Relaxed crystal structures

HgVO3 (C2/m), relaxed in r2SCAN+rVV10:
{"group": "C2/m", "cell": {"a": 9.354, "b": 3.575, "c": 9.287, "beta": 103.01}, "sites": [["Hg", "4i", 0.0177, 0, 0.1395], ["V", "4i", 0.1747, 0, 0.5984], ["O", "4i", 0.0033, 0, 0.6375], ["O", "4i", 0.2853, 0, 0.7618], ["O", "4i", 0.312, 0, 0.4563]]}

VSbO4 (Cc), relaxed in r2SCAN+rVV10:
{"group": "Ia", "cell": {"a": 4.905, "b": 12.421, "c": 5.471, "beta": 96.56}, "sites": [["Sb", "4a", 0.27, 0.6265, 0.975], ["V", "4a", 0.1992, 0.1347, 0.045], ["O", "4a", 0.5169, 0.1819, 0.1862], ["O", "4a", 0.996, 0.2415, 0.9372], ["O", "4a", 0.2337, 0.4322, 0.2958], ["O", "4a", 0.0222, 0.4428, 0.7515]]}

HgVO3 (P21/c), relaxed in r2SCAN+rVV10:
{"group": "P2_1/c", "cell": {"a": 4.669, "b": 3.565, "c": 16.893, "beta": 92.29}, "sites": [["Hg", "4e", 0.3158, 0.1822, 0.0386], ["V", "4e", 0.8765, 0.5223, 0.1822], ["O", "4e", 0.981, 0.019, 0.2045], ["O", "4e", 0.5331, 0.5254, 0.1746], ["O", "4e", 0.9829, 0.5079, 0.0858]]}

HgVO3 (P-1), relaxed in r2SCAN+D4:
{"group": "P-1", "cell": {"a": 3.57, "b": 4.748, "c": 8.628, "alpha": 92.54, "beta": 101.65, "gamma": 89.76}, "sites": [["Hg", "2i", 0.2175, 0.3166, 0.0762], ["V", "2i", 0.3105, 0.1209, 0.6358], ["O", "2i", 0.2071, 0.9805, 0.4096], ["O", "2i", 0.3153, 0.4582, 0.6529], ["O", "2i", 0.4204, 0.0136, 0.8276]]}
